Relaxed surfaces of Zn4Pt4MgNi (P-1)

Miller indices refer to the conventional cell with roughly a = 4.5 Å, b = 5.7 Å, c = 10.9 Å, alpha = 90.0°, beta = 89.8°, gamma = 90.0°. A slab's termination, or an adsorbate's site, needn't be the most stable one. Unless it was free, the lattice is the bulk crystal's, which may come from another functional.

A (201) slab with H added as an adsorbate (1 H, 8 Mg, 8 Ni, 32 Pt and 32 Zn atoms), relaxed in r2SCAN with the first 40 atoms held:
81
Lattice="5.688 0 0 -0.0011 22.3707 0 0 0 21.0438" pbc="T T F"
Mg 0.002 7.774 5.74
Mg 0.02 12.354 5.727
Zn 2.855 3.36 5.869
Zn 5.68 3.381 5.904
Zn 2.841 7.764 5.9
Zn 2.872 12.396 5.894
Zn 0.041 16.809 5.939
Zn 2.843 16.837 5.921
Zn 0.01 21.292 5.876
Zn 2.859 21.303 5.856
Pt 1.438 1.141 6.007
Pt 4.271 1.18 6.035
Pt 1.442 19.04 6.046
Pt 4.273 19.045 6.043
Pt 1.472 10.049 6.098
Pt 4.24 10.066 6.099
Pt 4.228 5.492 6.221
Pt 1.481 14.643 6.185
Ni 1.488 5.5 6.334
Ni 4.208 14.63 6.254
Pt 1.436 3.234 8.095
Ni 4.262 3.226 8.096
Pt 1.434 7.547 8.129
Pt 4.27 7.601 8.146
Pt 1.435 12.087 8.123
Pt 4.276 12.136 8.131
Pt 4.281 16.465 8.119
Pt 1.455 21.026 8.138
Pt 4.262 21.02 8.14
Mg 0.011 0.908 8.172
Zn 2.87 0.939 8.174
Zn 0.014 9.808 8.214
Ni 1.447 16.468 8.16
Mg 0.024 18.721 8.204
Zn 2.836 18.669 8.202
Zn 0.009 5.34 8.317
Zn 2.855 9.832 8.256
Zn 0.003 14.283 8.257
Zn 2.865 14.285 8.3
Zn 2.85 5.352 8.379
Zn 0.018 2.734 10.225
Zn 2.867 2.722 10.163
Mg 0.002 11.714 10.337
Zn 2.875 11.769 10.34
Zn 0.023 16.154 10.281
Zn 2.86 16.155 10.265
Zn 0.015 20.635 10.33
Zn 2.863 20.611 10.281
Pt 1.447 0.477 10.388
Pt 4.284 0.529 10.406
Ni 1.454 4.847 10.444
Pt 4.28 4.841 10.44
Zn 2.845 7.134 10.375
Mg 0.016 7.166 10.377
Pt 1.452 9.419 10.389
Pt 4.258 9.414 10.39
Pt 1.429 13.987 10.418
Ni 4.26 13.981 10.38
Pt 1.442 18.296 10.404
Pt 4.284 18.346 10.413
Ni 4.231 2.582 12.209
Pt 1.486 2.592 12.317
Ni 1.522 15.841 12.341
Pt 4.255 15.818 12.427
Pt 1.483 20.415 12.436
Pt 4.244 20.429 12.438
Pt 1.444 6.892 12.517
Pt 4.278 6.93 12.545
Pt 1.442 11.39 12.5
Pt 4.265 11.392 12.498
Zn 2.879 0.336 12.638
Zn 0.033 4.697 12.641
Zn 2.87 13.602 12.614
Zn 5.669 13.584 12.569
Zn 2.863 4.718 12.676
Zn 0.016 9.148 12.662
Zn 2.852 9.132 12.677
Zn 2.853 18.097 12.651
Mg 0.028 0.317 12.797
Mg 0.016 18.189 12.799
H 0.117 16.103 13.232

A (201) slab with H added as an adsorbate (1 H, 8 Mg, 8 Ni, 32 Pt and 32 Zn atoms), relaxed in r2SCAN with the first 40 atoms held:
81
Lattice="5.688 0 0 -0.0011 22.3707 0 0 0 21.0438" pbc="T T F"
Mg 0.002 7.774 5.74
Mg 0.02 12.354 5.727
Zn 2.855 3.36 5.869
Zn 5.68 3.381 5.904
Zn 2.841 7.764 5.9
Zn 2.872 12.396 5.894
Zn 0.041 16.809 5.939
Zn 2.843 16.837 5.921
Zn 0.01 21.292 5.876
Zn 2.859 21.303 5.856
Pt 1.438 1.141 6.007
Pt 4.271 1.18 6.035
Pt 1.442 19.04 6.046
Pt 4.273 19.045 6.043
Pt 1.472 10.049 6.098
Pt 4.24 10.066 6.099
Pt 4.228 5.492 6.221
Pt 1.481 14.643 6.185
Ni 1.488 5.5 6.334
Ni 4.208 14.63 6.254
Pt 1.436 3.234 8.095
Ni 4.262 3.226 8.096
Pt 1.434 7.547 8.129
Pt 4.27 7.601 8.146
Pt 1.435 12.087 8.123
Pt 4.276 12.136 8.131
Pt 4.281 16.465 8.119
Pt 1.455 21.026 8.138
Pt 4.262 21.02 8.14
Mg 0.011 0.908 8.172
Zn 2.87 0.939 8.174
Zn 0.014 9.808 8.214
Ni 1.447 16.468 8.16
Mg 0.024 18.721 8.204
Zn 2.836 18.669 8.202
Zn 0.009 5.34 8.317
Zn 2.855 9.832 8.256
Zn 0.003 14.283 8.257
Zn 2.865 14.285 8.3
Zn 2.85 5.352 8.379
Zn 0.017 2.731 10.229
Zn 2.868 2.718 10.16
Zn 2.85 16.155 10.246
Mg 0.004 11.713 10.342
Zn 2.878 11.764 10.345
Zn 0.027 16.16 10.284
Zn 0.015 20.623 10.349
Zn 2.86 20.611 10.288
Pt 1.444 0.464 10.39
Pt 4.284 0.514 10.406
Ni 1.453 4.844 10.439
Pt 4.28 4.839 10.439
Zn 2.846 7.134 10.375
Mg 0.018 7.165 10.376
Pt 1.454 9.42 10.395
Pt 4.26 9.415 10.395
Pt 1.433 13.972 10.416
Ni 4.27 13.969 10.377
Pt 1.441 18.313 10.409
Pt 4.279 18.363 10.416
Ni 4.225 2.592 12.205
Pt 1.491 2.606 12.315
Ni 1.501 15.793 12.288
Pt 4.241 15.779 12.354
Pt 1.445 6.902 12.516
Pt 4.279 6.938 12.542
Pt 1.443 11.391 12.505
Pt 4.274 11.398 12.501
Pt 1.514 20.391 12.513
Pt 4.208 20.402 12.51
Zn 2.877 0.363 12.647
Zn 0.033 4.707 12.639
Zn 2.87 13.592 12.619
Zn 5.68 13.618 12.608
Zn 2.843 18.008 12.649
Zn 2.864 4.733 12.674
Zn 2.857 9.142 12.684
Zn 0.017 9.154 12.665
Mg 0.023 0.364 12.764
Mg 0.01 18.059 12.774
H 0.019 20.52 13.44

A (201) slab with H added as an adsorbate (1 H, 8 Mg, 8 Ni, 32 Pt and 32 Zn atoms), relaxed in r2SCAN with the first 40 atoms held:
81
Lattice="5.688 0 0 -0.0011 22.3707 0 0 0 21.0438" pbc="T T F"
Mg 0.002 7.774 5.74
Mg 0.02 12.354 5.727
Zn 2.855 3.36 5.869
Zn 5.68 3.381 5.904
Zn 2.841 7.764 5.9
Zn 2.872 12.396 5.894
Zn 0.041 16.809 5.939
Zn 2.843 16.837 5.921
Zn 0.01 21.292 5.876
Zn 2.859 21.303 5.856
Pt 1.438 1.141 6.007
Pt 4.271 1.18 6.035
Pt 1.442 19.04 6.046
Pt 4.273 19.045 6.043
Pt 1.472 10.049 6.098
Pt 4.24 10.066 6.099
Pt 4.228 5.492 6.221
Pt 1.481 14.643 6.185
Ni 1.488 5.5 6.334
Ni 4.208 14.63 6.254
Pt 1.436 3.234 8.095
Ni 4.262 3.226 8.096
Pt 1.434 7.547 8.129
Pt 4.27 7.601 8.146
Pt 1.435 12.087 8.123
Pt 4.276 12.136 8.131
Pt 4.281 16.465 8.119
Pt 1.455 21.026 8.138
Pt 4.262 21.02 8.14
Mg 0.011 0.908 8.172
Zn 2.87 0.939 8.174
Zn 0.014 9.808 8.214
Ni 1.447 16.468 8.16
Mg 0.024 18.721 8.204
Zn 2.836 18.669 8.202
Zn 0.009 5.34 8.317
Zn 2.855 9.832 8.256
Zn 0.003 14.283 8.257
Zn 2.865 14.285 8.3
Zn 2.85 5.352 8.379
Zn 0.016 2.726 10.23
Zn 2.869 2.715 10.166
Mg 0.007 11.718 10.343
Zn 2.875 11.767 10.344
Zn 0.036 16.167 10.276
Zn 2.842 16.161 10.253
Zn 0.007 20.632 10.333
Zn 2.863 20.61 10.289
Pt 1.445 0.472 10.389
Pt 4.281 0.514 10.411
Ni 1.454 4.839 10.441
Pt 4.28 4.835 10.439
Zn 2.846 7.13 10.375
Mg 0.018 7.16 10.377
Pt 1.453 9.418 10.392
Pt 4.26 9.411 10.392
Pt 1.438 13.999 10.439
Ni 4.269 13.969 10.368
Pt 1.44 18.325 10.387
Pt 4.278 18.336 10.422
Ni 4.23 2.56 12.214
Pt 1.487 2.563 12.321
Pt 4.262 15.747 12.336
Ni 1.475 15.81 12.344
Pt 1.471 20.362 12.435
Pt 1.445 6.867 12.513
Pt 4.28 6.908 12.541
Pt 1.446 11.37 12.504
Pt 4.273 11.37 12.499
Pt 4.236 20.368 12.455
Zn 2.875 0.293 12.636
Zn 0.033 4.67 12.638
Zn 2.876 13.574 12.615
Zn 5.68 13.584 12.61
Zn 2.857 18.032 12.633
Zn 2.863 4.693 12.672
Zn 0.019 9.126 12.661
Zn 2.855 9.109 12.676
Mg 0.021 0.277 12.794
Mg 0.016 18.076 12.798
H 1.541 16.843 13.504

A (201) slab with S added as an adsorbate (8 Mg, 8 Ni, 32 Pt, 1 S and 32 Zn atoms), relaxed in r2SCAN with the first 40 atoms held:
81
Lattice="5.688 0 0 -0.0011 22.3707 0 0 0 21.0438" pbc="T T F"
Mg 0.002 7.774 5.74
Mg 0.02 12.354 5.727
Zn 2.855 3.36 5.869
Zn 5.68 3.381 5.904
Zn 2.841 7.764 5.9
Zn 2.872 12.396 5.894
Zn 0.041 16.809 5.939
Zn 2.843 16.837 5.921
Zn 0.01 21.292 5.876
Zn 2.859 21.303 5.856
Pt 1.438 1.141 6.007
Pt 4.271 1.18 6.035
Pt 1.442 19.04 6.046
Pt 4.273 19.045 6.043
Pt 1.472 10.049 6.098
Pt 4.24 10.066 6.099
Pt 4.228 5.492 6.221
Pt 1.481 14.643 6.185
Ni 1.488 5.5 6.334
Ni 4.208 14.63 6.254
Pt 1.436 3.234 8.095
Ni 4.262 3.226 8.096
Pt 1.434 7.547 8.129
Pt 4.27 7.601 8.146
Pt 1.435 12.087 8.123
Pt 4.276 12.136 8.131
Pt 4.281 16.465 8.119
Pt 1.455 21.026 8.138
Pt 4.262 21.02 8.14
Mg 0.011 0.908 8.172
Zn 2.87 0.939 8.174
Zn 0.014 9.808 8.214
Ni 1.447 16.468 8.16
Mg 0.024 18.721 8.204
Zn 2.836 18.669 8.202
Zn 0.009 5.34 8.317
Zn 2.855 9.832 8.256
Zn 0.003 14.283 8.257
Zn 2.865 14.285 8.3
Zn 2.85 5.352 8.379
Zn 2.875 2.738 10.151
Zn 0.02 2.75 10.226
Mg 5.684 11.7 10.338
Zn 2.87 11.759 10.337
Zn 0.003 16.176 10.33
Zn 2.837 16.159 10.301
Zn 2.87 20.634 10.287
Zn 0.024 20.652 10.278
Pt 1.451 0.513 10.389
Pt 4.289 0.554 10.413
Ni 1.454 4.858 10.447
Pt 4.281 4.855 10.442
Zn 2.842 7.131 10.374
Mg 0.018 7.162 10.375
Pt 1.451 9.408 10.388
Pt 4.256 9.4 10.392
Pt 1.407 13.976 10.396
Ni 4.28 13.996 10.377
Pt 1.456 18.326 10.41
Pt 4.277 18.356 10.456
Ni 4.222 2.644 12.206
Pt 1.509 2.653 12.311
Ni 1.39 15.605 12.378
Pt 1.435 20.58 12.404
Pt 4.323 20.588 12.411
Pt 1.441 6.891 12.52
Pt 4.279 6.932 12.546
Pt 1.426 11.335 12.501
Pt 4.259 11.33 12.497
Pt 4.194 15.708 12.45
Zn 2.855 13.486 12.569
Zn 5.639 13.527 12.6
Zn 2.889 0.421 12.651
Zn 0.026 4.713 12.659
Zn 2.877 4.751 12.707
Zn 0.014 9.119 12.678
Zn 2.844 9.104 12.694
Zn 2.913 18.546 12.735
Mg 0.031 0.486 12.849
Mg 0.099 18.126 12.777
S 2.472 16.654 13.909

A (201) slab with S added as an adsorbate (8 Mg, 8 Ni, 32 Pt, 1 S and 32 Zn atoms), relaxed in r2SCAN with the first 40 atoms held:
81
Lattice="5.688 0 0 -0.0011 22.3707 0 0 0 21.0438" pbc="T T F"
Mg 0.002 7.774 5.74
Mg 0.02 12.354 5.727
Zn 2.855 3.36 5.869
Zn 5.68 3.381 5.904
Zn 2.841 7.764 5.9
Zn 2.872 12.396 5.894
Zn 0.041 16.809 5.939
Zn 2.843 16.837 5.921
Zn 0.01 21.292 5.876
Zn 2.859 21.303 5.856
Pt 1.438 1.141 6.007
Pt 4.271 1.18 6.035
Pt 1.442 19.04 6.046
Pt 4.273 19.045 6.043
Pt 1.472 10.049 6.098
Pt 4.24 10.066 6.099
Pt 4.228 5.492 6.221
Pt 1.481 14.643 6.185
Ni 1.488 5.5 6.334
Ni 4.208 14.63 6.254
Pt 1.436 3.234 8.095
Ni 4.262 3.226 8.096
Pt 1.434 7.547 8.129
Pt 4.27 7.601 8.146
Pt 1.435 12.087 8.123
Pt 4.276 12.136 8.131
Pt 4.281 16.465 8.119
Pt 1.455 21.026 8.138
Pt 4.262 21.02 8.14
Mg 0.011 0.908 8.172
Zn 2.87 0.939 8.174
Zn 0.014 9.808 8.214
Ni 1.447 16.468 8.16
Mg 0.024 18.721 8.204
Zn 2.836 18.669 8.202
Zn 0.009 5.34 8.317
Zn 2.855 9.832 8.256
Zn 0.003 14.283 8.257
Zn 2.865 14.285 8.3
Zn 2.85 5.352 8.379
Zn 0.017 2.728 10.224
Zn 2.867 2.719 10.163
Mg 0.001 11.707 10.34
Zn 2.874 11.749 10.346
Zn 0.017 16.149 10.33
Zn 2.851 16.171 10.264
Zn 0.014 20.644 10.32
Zn 2.863 20.608 10.265
Pt 1.449 0.478 10.393
Pt 4.282 0.526 10.412
Ni 1.452 4.841 10.442
Pt 4.28 4.834 10.438
Zn 2.844 7.121 10.376
Mg 0.016 7.152 10.376
Pt 1.451 9.404 10.387
Pt 4.259 9.398 10.39
Pt 1.441 13.986 10.419
Ni 4.251 13.99 10.377
Pt 1.432 18.304 10.409
Pt 4.298 18.344 10.426
Ni 4.233 2.586 12.209
Pt 1.483 2.593 12.319
Ni 1.585 15.725 12.409
Pt 4.182 15.702 12.441
Pt 1.488 20.463 12.419
Pt 4.239 20.478 12.426
Pt 1.443 6.861 12.514
Pt 4.278 6.9 12.542
Pt 1.434 11.324 12.503
Pt 4.269 11.325 12.5
Zn 2.859 13.485 12.63
Zn 5.668 13.504 12.584
Zn 2.861 18.181 12.587
Zn 2.882 0.376 12.654
Zn 0.026 4.679 12.651
Zn 2.867 4.7 12.684
Zn 0.016 9.095 12.67
Zn 2.851 9.086 12.684
Mg 0.027 0.346 12.817
Mg 0.014 18.298 12.88
S 0.206 16.145 14.001

A (201) slab (8 Mg, 8 Ni, 32 Pt and 32 Zn atoms), relaxed in r2SCAN with the first 40 atoms held:
80
Lattice="5.688 0 0 -0.0011 22.3707 0 0 0 21.0438" pbc="T T F"
Mg 0.002 7.774 5.74
Mg 0.02 12.354 5.727
Zn 2.855 3.36 5.869
Zn 5.68 3.381 5.904
Zn 2.841 7.764 5.9
Zn 2.872 12.396 5.894
Zn 0.041 16.809 5.939
Zn 2.843 16.837 5.921
Zn 0.01 21.292 5.876
Zn 2.859 21.303 5.856
Pt 1.438 1.141 6.007
Pt 4.271 1.18 6.035
Pt 1.442 19.04 6.046
Pt 4.273 19.045 6.043
Pt 1.472 10.049 6.098
Pt 4.24 10.066 6.099
Pt 4.228 5.492 6.221
Pt 1.481 14.643 6.185
Ni 1.488 5.5 6.334
Ni 4.208 14.63 6.254
Pt 1.436 3.234 8.095
Ni 4.262 3.226 8.096
Pt 1.434 7.547 8.129
Pt 4.27 7.601 8.146
Pt 1.435 12.087 8.123
Pt 4.276 12.136 8.131
Pt 4.281 16.465 8.119
Pt 1.455 21.026 8.138
Pt 4.262 21.02 8.14
Mg 0.011 0.908 8.172
Zn 2.87 0.939 8.174
Zn 0.014 9.808 8.214
Ni 1.447 16.468 8.16
Mg 0.024 18.721 8.204
Zn 2.836 18.669 8.202
Zn 0.009 5.34 8.317
Zn 2.855 9.832 8.256
Zn 0.003 14.283 8.257
Zn 2.865 14.285 8.3
Zn 2.85 5.352 8.379
Zn 0.018 2.73 10.23
Zn 2.867 2.719 10.165
Zn 2.851 16.151 10.243
Mg 0.003 11.715 10.344
Zn 2.877 11.765 10.347
Zn 0.022 16.153 10.287
Zn 0.015 20.629 10.332
Zn 2.859 20.606 10.291
Pt 1.446 0.473 10.388
Pt 4.283 0.524 10.408
Ni 1.453 4.841 10.441
Pt 4.28 4.837 10.442
Zn 2.847 7.134 10.378
Mg 0.017 7.163 10.377
Pt 1.453 9.421 10.394
Pt 4.26 9.415 10.395
Pt 1.433 13.974 10.418
Ni 4.268 13.971 10.383
Pt 1.44 18.296 10.407
Pt 4.28 18.348 10.413
Ni 4.224 2.565 12.21
Pt 1.49 2.576 12.321
Ni 1.506 15.801 12.285
Pt 4.229 15.796 12.357
Pt 1.473 20.373 12.446
Pt 4.248 20.39 12.444
Pt 1.444 6.887 12.515
Pt 4.279 6.924 12.543
Pt 1.44 11.392 12.507
Pt 4.272 11.398 12.502
Zn 2.874 0.294 12.637
Zn 0.036 4.686 12.637
Zn 2.871 13.597 12.621
Zn 5.672 13.628 12.606
Zn 2.844 18.058 12.648
Zn 2.861 4.711 12.673
Zn 0.016 9.147 12.664
Zn 2.856 9.134 12.679
Mg 0.027 0.293 12.795
Mg 0.006 18.094 12.807
